Relaxed structures: amorphous Hf57Al26Zr17 oxide

A learned potential made each cell by melting and quenching, and DFT then relaxed it at 0 K.

A cell of the glass, with its volume free (Al10Hf20O67Zr6), relaxed in r2SCAN+rVV10:
103
Lattice="10.5988 0 0 0 10.5988 0 0 0 10.5988" pbc="T T T"
O 3.917 2.977 0.157
Hf 0.211 7.391 0.169
Hf 6.899 7.191 0.495
Hf 8.861 10.099 0.599
O 8.821 8.062 0.659
O 2.339 8.356 0.706
O 0.945 3.695 0.758
O 5.007 8.131 0.783
Hf 1.606 10.43 0.895
O 3.855 10.538 0.879
O 3.29 5.509 1.135
Zr 9.512 4.402 1.209
O 7.304 5.223 1.262
Hf 5.01 4.278 1.39
O 2.159 1.663 1.538
O 7.227 10.403 1.617
O 0.674 5.939 1.693
O 8.93 2.645 1.86
Al 1.969 4.626 1.893
O 10.236 0.321 2.002
O 5.64 2.402 2.088
O 0.291 8.234 2.324
Zr 3.713 8.71 2.364
O 7.009 7.621 2.538
O 3.477 3.531 2.722
Hf 3.738 1.416 2.786
O 5.433 5.585 2.905
O 2.273 10.111 2.915
O 9.073 5.327 3.009
Al 7.273 5.853 2.988
Al 9.54 1.766 3.229
O 4.971 9.965 3.186
Hf 7.007 9.47 3.321
Al 6.624 2.231 3.514
O 3.042 7.118 3.52
Hf 0.933 6.686 3.629
O 1.671 4.807 3.661
Zr 0.239 9.638 3.723
O 7.955 1.13 3.851
Al 4.388 6.113 4.191
O 8.862 9.314 4.233
O 7.072 3.721 4.338
O 2.391 1.98 4.447
O 5.23 1.644 4.52
O 10.007 3.117 4.474
Al 2.81 3.743 4.538
O 10.375 0.78 4.671
O 7.475 6.171 4.695
Hf 9.002 4.789 5.039
O 0.957 8.382 5.022
O 4.246 4.613 5.132
O 10.43 6.191 5.22
O 5.118 7.322 5.216
O 6.638 9.973 5.251
Zr 8.479 0.261 5.809
Hf 0.812 2.176 5.803
Hf 6.003 3.722 6.099
Al 6.781 6.924 6.071
O 1.837 3.87 6.155
Hf 5.406 0.549 6.283
O 3.867 9.686 6.365
O 7.053 1.93 6.478
O 2.302 6.83 6.685
O 4.542 2.406 6.848
O 8.236 4.194 6.84
O 8.478 7.01 6.844
O 6.012 5.566 6.912
Zr 0.241 7.572 6.875
Hf 4.144 7.72 6.994
O 9.606 9.504 7.008
O 1.601 0.912 7.134
O 9.674 1.575 7.208
O 6.173 8.098 7.303
O 0.153 5.47 7.626
Al 2.75 10.262 7.596
O 7.262 10.484 7.563
Hf 2.088 5.087 7.847
O 1.44 9.151 7.954
Zr 7.964 8.574 8.161
Hf 0.119 0.131 8.446
O 4.022 5.954 8.36
Hf 7.834 2.066 8.491
O 6.057 3.682 8.529
Hf 8.948 5.396 8.472
O 4.012 0.456 8.566
Al 5.794 5.466 8.687
O 2.498 3.366 8.846
O 9.837 7.657 8.778
Hf 4.483 2.445 8.892
O 4.101 8.552 8.94
O 7.284 6.462 9.132
O 8.945 0.595 9.516
O 6.129 1.282 9.547
O 8.713 3.565 9.461
O 1.702 6.419 9.541
O 1.402 1.071 9.825
O 6.971 9.053 9.926
Hf 5.154 10.025 10.03
Hf 3.52 6.912 10.244
O 9.677 5.746 10.325
O 0.15 9.53 10.336
O 5.33 5.744 10.418
Al 2.062 2.621 10.524

A cell of the glass, with its volume free (Al8Hf20O64Zr6), relaxed in r2SCAN+rVV10:
98
Lattice="10.4295 0 0 0 10.4295 0 0 0 10.4295" pbc="T T T"
Zr 6.878 7.423 0.109
Hf 4.214 4.954 0.154
Al 10.132 8.842 0.375
O 8.328 8.891 0.363
O 2.463 8.618 0.493
O 5.702 9.2 0.455
O 0.052 7.028 0.655
O 6.137 1.412 1.029
O 2.75 6.087 0.996
O 2.805 3.557 1.132
O 5.573 3.849 1.189
O 8.275 3.911 1.167
O 3.98 0.12 1.495
O 5.348 6.821 1.453
Hf 7.396 10.338 1.594
Hf 2.58 1.576 1.807
Hf 4.015 8.586 1.779
O 0.017 4.969 2.02
O 7.974 6.602 2.083
O 10.277 8.899 2.171
Al 5.625 2.39 2.474
Hf 2.055 4.827 2.604
O 1.278 0.625 2.809
Hf 10.073 7.005 2.799
O 8.726 0.46 2.947
O 6.453 8.783 2.878
Al 6.328 7.005 2.977
O 4.009 2.172 3.112
Hf 8.287 4.51 3.088
O 6.238 0.786 3.368
O 6.767 3.218 3.548
O 1.629 6.759 3.485
O 1.589 3.162 3.612
O 3.504 9.176 3.646
Hf 10.418 10.034 3.848
O 3.638 4.721 3.935
O 4.744 7.146 4.03
O 9.228 3.12 4.168
O 6.912 5.808 4.219
O 9.432 5.728 4.303
Hf 7.805 1.601 4.548
O 9.57 8.212 4.553
Zr 5.548 9.601 4.615
Hf 3.326 2.816 4.915
Hf 2.702 7.703 4.95
O 9.709 0.86 5.245
Zr 5.115 5.457 5.218
Hf 0.356 2.643 5.372
O 1.951 1.416 5.452
O 1.509 9.333 5.501
O 4.559 1.053 5.639
Hf 8.326 6.829 5.627
O 6.832 8.248 5.628
O 7.021 0.156 5.709
O 4.758 3.676 6.088
O 1.834 3.981 6.16
O 4.136 8.852 6.222
O 7.338 2.571 6.345
O 3.569 6.346 6.337
O 1.194 7.057 6.567
Hf 2.971 0.153 6.664
O 5.985 6.227 6.916
O 8.351 5.251 6.984
O 9.94 2.693 7.157
O 8.87 7.916 7.242
Zr 0.239 8.821 7.206
Hf 7.451 9.505 7.344
Hf 5.511 2.265 7.383
Al 8.405 3.534 7.408
Hf 2.036 5.436 7.532
O 3.413 1.866 7.694
Hf 4.591 7.581 7.873
O 9.177 10.323 7.895
O 1.343 0.113 7.952
O 6.124 0.443 8.23
Al 6.967 5.575 8.239
O 6.684 3.801 8.372
O 6.42 8.226 8.577
O 3.667 9.536 8.667
O 3.252 4.271 8.899
O 3.044 6.852 8.866
Zr 9.952 1.45 9.114
Al 2.653 2.607 9.14
O 0.779 8.362 9.139
O 8.874 3.406 9.214
O 0.816 5.585 9.152
O 5.556 6.045 9.413
O 5.086 2.381 9.461
O 0.96 2.758 9.576
O 8.124 6.027 9.607
Al 1.947 9.869 9.589
Hf 4.804 0.395 9.914
O 2.811 1.084 10.13
Al 1.716 7.032 10.145
Hf 7.078 2.907 10.299
O 0.38 0.031 10.399
O 8.279 1.213 10.4
Zr 9.751 4.99 10.386

A cell of the glass, with its volume free (Al10Hf20O67Zr6), relaxed in r2SCAN+rVV10:
103
Lattice="10.6531 0 0 0 10.6531 0 0 0 10.6531" pbc="T T T"
O 0.175 0.257 0.033
O 9.775 2.734 0.024
O 1.655 5.363 0.23
Zr 3.088 1.449 0.339
Al 4.672 9.508 0.488
O 3.475 3.398 0.732
O 5.918 4.986 0.743
O 8.188 0.602 0.821
Al 9.493 10.042 0.828
Al 1.058 7.091 0.865
Al 6.143 6.724 0.996
O 1.329 8.846 1.126
O 4.862 7.944 1.294
Al 8.597 2.402 1.362
O 10.175 6.303 1.361
O 4.704 0.311 1.471
O 6.758 2.394 1.618
O 8.494 4.226 1.623
Hf 2.564 4.667 1.94
O 1.857 1.12 2.122
O 0.492 4.018 2.051
O 2.095 6.669 2.305
O 7.105 6.566 2.427
Hf 6.394 4.257 2.576
O 9.861 9.737 2.555
O 9.437 1.909 2.822
Hf 1.275 9.967 2.821
O 4.341 5.364 2.879
Hf 5.874 1.014 3.013
Hf 9.519 5.174 3.088
Hf 3.785 7.464 3.073
O 7.151 9.918 3.068
O 3.282 9.424 3.17
Hf 0.654 2.5 3.445
O 2.458 3.458 3.546
O 5.21 2.985 3.589
Hf 7.405 8.012 3.844
Zr 8.843 0.259 4.111
O 7.729 4.554 4.072
O 9.294 6.906 4.112
O 5.425 7.95 4.177
O 0.358 0.642 4.285
O 7.257 1.431 4.52
O 4.864 0.498 4.641
O 10.427 3.94 4.621
Hf 3.727 4.248 4.912
O 3.157 6.701 4.907
O 1.698 9.283 4.875
Al 3.42 10.183 4.917
O 8.348 9.088 5.322
O 5.361 5.203 5.572
Al 7.15 4.878 5.718
O 7.151 6.83 5.666
O 2.528 0.816 5.84
Zr 5.037 7.171 6.049
O 9.354 0.586 6.098
Hf 5.934 1.583 6.14
O 4.334 2.814 6.08
O 4.003 9.021 6.131
O 2.132 4.012 6.24
Zr 9.257 7.155 6.201
Hf 1.862 7.736 6.304
Hf 0.719 10.646 6.293
O 0.483 6.195 6.474
O 10.629 8.66 6.455
O 6.969 3.278 6.631
O 8.714 5.138 6.711
Hf 0.033 4.135 6.766
O 0.718 2.041 7.117
O 6.524 10.517 7.092
Hf 2.79 2.332 7.363
O 3.189 6.695 7.416
Hf 8.426 9.985 7.375
O 4.396 0.983 7.665
O 2.206 9.354 7.774
O 5.474 7.953 7.895
O 9.342 3.144 8.038
O 8.459 8.01 7.966
Al 7.791 4.009 8.137
Hf 4.363 9.741 8.096
O 10.552 10.364 8.229
O 6.36 5.16 8.402
O 3.526 3.883 8.589
O 0.755 4.475 8.735
O 8.343 0.7 8.875
Hf 2.476 5.629 8.944
Zr 10.366 1.64 9.017
Al 5.759 6.671 9.002
O 1.98 1.615 9.311
O 7.008 2.978 9.444
O 8.975 5.673 9.523
Al 8.588 7.388 9.632
Hf 1.161 9.401 9.635
O 1.292 7.391 9.652
Zr 5.157 3.903 9.826
O 4.3 6.071 9.827
O 5.768 9.912 9.796
Hf 6.775 1.04 10.087
O 4.857 1.856 10.061
O 3.243 9.883 10.091
O 6.895 7.313 10.202
O 9.503 8.649 10.422
Hf 10.272 4.7 10.62

A cell of the glass, with its volume free (Al8Hf20O64Zr6), relaxed in r2SCAN+rVV10:
98
Lattice="10.4659 0 0 0 10.4659 0 0 0 10.4659" pbc="T T T"
O 1.844 8.563 0.017
Hf 2.396 4.401 0.075
O 6.548 5.798 0.094
O 9.008 9.853 0.08
O 0.372 5.251 0.448
O 4.276 3.701 0.493
Al 9.419 4.207 0.48
Al 3.184 7.629 0.661
O 6.033 9.525 0.85
O 9.864 2.566 1.139
Hf 6.075 4.211 1.2
O 2.834 6.018 1.245
Hf 10.448 8.761 1.177
Zr 6.391 7.547 1.255
O 0.921 10.431 1.43
O 8.111 4.151 1.633
O 8.383 7.553 1.561
Hf 1.24 1.809 1.73
O 7.696 1.009 1.752
O 4.684 1.228 1.844
O 1.795 3.804 1.94
O 4.066 8.26 2.087
O 1.228 7.716 2.488
O 6.05 5.782 2.614
Zr 6.179 10.388 2.613
Hf 1.252 5.621 2.661
Hf 8.49 2.526 2.828
O 6.259 2.989 2.96
O 9.754 5.786 3.076
O 9.613 9.26 3.148
O 6.65 8.407 3.293
O 2.443 1.597 3.364
Hf 8.651 7.538 3.543
O 10.274 1.568 3.623
Hf 4.32 2.231 3.732
Hf 2.894 8.131 3.665
O 4.219 4.219 3.966
Al 9.422 0.116 4.23
O 7.768 0.766 4.187
O 2.59 6.241 4.169
Hf 6.352 4.657 4.27
O 5.126 0.479 4.429
O 8.297 3.739 4.466
O 1.031 4.387 4.506
O 7.671 6.211 4.809
O 2.429 9.757 4.778
Al 2.768 4.581 5.018
Hf 9.71 5.061 5.095
O 4.429 8.257 5.072
Hf 1.606 1.192 5.223
O 10.113 7.092 5.178
Hf 6.244 7.601 5.546
O 7.963 8.753 5.465
O 3.008 2.728 5.59
O 5.792 2.754 5.59
O 5.504 5.63 5.814
O 10.268 10.349 5.781
Zr 6.716 0.982 5.93
Al 3.838 9.721 6.062
Hf 9.715 8.442 6.568
O 8.317 1.868 6.733
O 0.547 2.125 6.736
O 3.176 5.075 6.701
O 5.521 10.036 6.824
O 2.707 0.476 6.897
Hf 4.929 3.911 7.079
O 9.759 4.705 7.062
Al 9.762 0.966 7.529
O 5.89 7.485 7.53
O 3.552 8.607 7.536
O 6.999 4.181 7.609
O 0.897 7.969 7.682
Al 8.627 3.488 7.837
O 8.742 7.132 7.87
Hf 3.706 6.608 7.951
O 8.888 9.836 7.961
Zr 2.001 2.185 8.204
O 4.095 2.603 8.378
O 5.028 5.286 8.574
O 0.762 0.511 8.658
Hf 7.027 6.018 8.657
Zr 2.025 9.454 8.712
O 1.247 3.916 8.842
Zr 0.136 5.986 8.802
Hf 5.416 9.213 8.846
O 9.133 2.141 8.947
O 6.34 0.54 9.161
O 2.239 6.133 9.158
Al 8.717 8.595 9.278
O 8.802 4.784 9.364
O 3.803 10.399 9.478
O 7.07 8.057 9.611
O 4.422 7.646 9.856
O 10.001 7.569 9.966
Hf 7.959 1.077 10.19
Hf 4.628 1.691 10.259
O 2.367 2.119 10.413
O 6.522 2.616 10.462

A cell of the glass, with its volume free (Al10Hf20O67Zr6), relaxed in r2SCAN+rVV10:
103
Lattice="10.6682 0 0 0 10.6682 0 0 0 10.6682" pbc="T T T"
Al 0.285 9.91 0.031
O 10.449 3.61 0.063
O 10.393 0.895 0.233
O 1.938 2.265 0.263
Al 6.669 4.212 0.31
Hf 5.073 7.546 0.32
O 4.363 1.445 0.444
Zr 8.696 2.02 0.493
O 2.369 4.749 0.488
Hf 3.275 10.335 0.683
O 0.125 6.423 0.879
Al 1.172 3.591 1.135
O 9.682 9.097 1.109
O 1.463 9.187 1.129
O 5.147 3.808 1.227
Zr 2.134 6.784 1.236
O 7.44 0.818 1.427
O 8.047 3.882 1.369
O 8.164 7.098 1.363
O 3.586 8.388 1.689
Zr 5.693 1.47 2.081
O 5.695 7.58 2.285
O 2.434 0.527 2.406
O 4.974 10.385 2.438
Hf 9.777 7.525 2.61
O 1.206 3.471 2.834
O 3.248 5.842 2.754
Al 7.13 6.772 2.762
O 9.332 2.096 2.854
O 1.212 7.413 3.068
Hf 4.707 4.502 3.216
Al 4.66 8.799 3.203
Hf 1.466 9.613 3.236
O 4.054 2.616 3.287
O 6.648 5.17 3.304
Hf 8.335 3.801 3.422
O 9.565 5.556 3.508
O 10.115 9.328 3.574
Zr 2.139 2.088 3.803
O 6.706 2.483 3.812
O 8.09 7.625 3.961
Hf 9.416 0.539 4.118
O 3.119 9.082 4.199
O 0.802 0.601 4.329
O 7.499 10.487 4.335
Zr 2.174 6.303 4.694
O 5.429 8.501 4.853
O 4.085 5.052 5.034
Al 10.037 5.443 5.299
O 9.005 3.88 5.353
O 1.049 4.72 5.415
O 0.298 7.066 5.522
Hf 7.35 8.751 5.488
O 4.788 0.261 5.604
Hf 6.552 1.308 5.599
O 2.335 2.522 5.817
O 8.943 1.272 5.921
Al 3.894 9.143 5.877
O 3.079 7.363 6.032
O 5.078 2.69 6.204
O 9.272 9.141 6.58
O 2.634 10.392 6.648
Hf 3.655 1.407 6.943
Al 1.619 3.8 6.883
Hf 4.838 4.602 6.889
O 6.986 10.349 6.861
O 6.853 4.779 7.049
O 9.318 5.791 6.952
O 6.959 7.859 7.262
O 7.251 2.16 7.438
Hf 8.717 3.645 7.401
O 2.836 4.972 7.446
Hf 10.29 7.589 7.413
O 4.25 8.738 7.662
Hf 8.928 0.225 7.752
O 0.321 0.625 7.764
O 1.449 8.374 7.809
O 0.146 3.598 7.887
Al 1.561 10.072 7.988
O 4.951 6.246 8.093
Hf 2.951 6.94 8.084
O 5.041 0.801 8.413
O 2.498 2.477 8.424
Hf 7.017 6.24 8.48
Hf 5.872 9.525 8.452
Al 6.088 2.166 8.749
O 0.874 6.22 8.712
O 4.912 3.506 8.772
O 9.192 2 8.959
O 8.333 4.646 9.204
O 8.964 7.073 9.174
O 10.073 9.339 9.207
Hf 0.626 1.994 9.274
O 7.687 10.313 9.359
O 6.585 8.019 9.735
O 1.895 10.513 9.701
Hf 10.159 5.472 9.843
O 6.859 2.593 10.239
O 3.28 7.059 10.168
Hf 8.451 8.654 10.335
O 4.764 9.46 10.304
Zr 3.631 3.208 10.353
O 6.128 5.765 10.427

A cell of the glass, with its volume free (Al8Hf20O64Zr6), relaxed in r2SCAN+rVV10:
98
Lattice="10.3971 0 0 0 10.3971 0 0 0 10.3971" pbc="T T T"
O 7.298 9.259 0.015
O 3.965 5.361 0.091
O 6.277 1.107 0.322
O 7.649 6.375 0.314
O 8.936 0.82 0.393
O 1.586 0.952 0.44
O 4.105 2.657 0.449
O 9.037 3.464 0.516
O 6.408 3.757 0.757
Zr 2.006 9.277 0.842
O 4.065 9.78 0.839
Hf 1.879 5.435 0.958
Hf 0.219 2.223 1.252
Hf 6.442 7.758 1.343
Al 7.59 0.121 1.423
Hf 8.019 4.811 1.632
O 1.232 7.194 1.73
Hf 5.415 2.207 1.931
O 0.574 4.234 2.035
O 0.275 9.61 2.023
O 8.31 8.82 2.253
O 7.277 1.563 2.535
O 6.23 9.61 2.471
O 6.605 6.113 2.592
O 4.61 7.58 2.582
O 2.906 5.12 2.757
O 9.139 6.085 2.765
Hf 10.064 7.872 2.849
O 2.491 9.718 2.836
O 9.739 1.432 2.923
O 1.758 2.099 2.879
O 5.136 3.708 3.317
O 4.455 1.153 3.396
Hf 4.359 9.482 3.411
Hf 0.993 0.378 3.643
O 7.889 4.061 3.552
Zr 4.751 5.765 3.564
Hf 1.481 3.923 3.835
Al 7.417 9.169 3.863
Hf 8.359 2.24 4.239
Al 7.962 5.93 4.239
O 8.392 7.752 4.493
O 0.495 8.664 4.564
O 1 5.717 4.803
O 10.356 2.958 4.897
O 5.917 9.101 4.926
O 8.369 10.36 4.868
Hf 4.7 2.522 4.975
O 6.537 1.718 5.094
O 6.346 6.131 5.084
O 3.294 9.087 5.206
O 2.915 3.558 5.33
O 3.807 6.411 5.313
O 1.264 0.658 5.603
Zr 2.022 7.498 5.644
O 8.723 5.276 5.743
Hf 9.303 8.829 6.077
O 5.339 4.029 6.235
O 4.522 1.011 6.316
Al 0.011 5.388 6.26
O 8.327 2.681 6.414
Hf 6.469 0.183 6.486
Hf 5.749 7.483 6.565
O 10.29 7.163 6.708
Zr 10.368 2.035 6.819
Zr 2.845 0.029 6.93
Hf 7.263 4.38 6.926
Hf 3.468 4.809 6.912
O 7.472 8.733 6.863
O 1.942 6.087 7.271
O 1.916 8.679 7.338
O 0.443 4.041 7.351
O 9.668 10.347 7.366
O 5.131 9.229 7.585
O 6.916 6.319 7.723
O 1.752 1.63 7.785
O 4.431 6.431 7.832
O 7.153 0.658 8.389
O 3.657 3.67 8.522
O 8.645 4.788 8.585
O 6.309 3.511 8.67
Zr 0.808 7.437 8.683
O 9.545 2.316 8.77
O 9.1 7.822 8.847
O 3.662 0.422 8.869
Al 8.084 6.409 9.016
Al 10.245 4.073 9.097
Hf 9.008 9.836 9.236
Hf 2.66 2.073 9.516
Al 4.062 6.812 9.496
Hf 5.328 9.912 9.622
Hf 7.665 2.387 9.671
O 0.516 9.23 9.718
O 0.439 5.737 9.772
Al 4.95 3.932 9.87
O 2.532 7.539 9.925
O 5.341 7.835 10.044
O 1.264 3.456 10.153
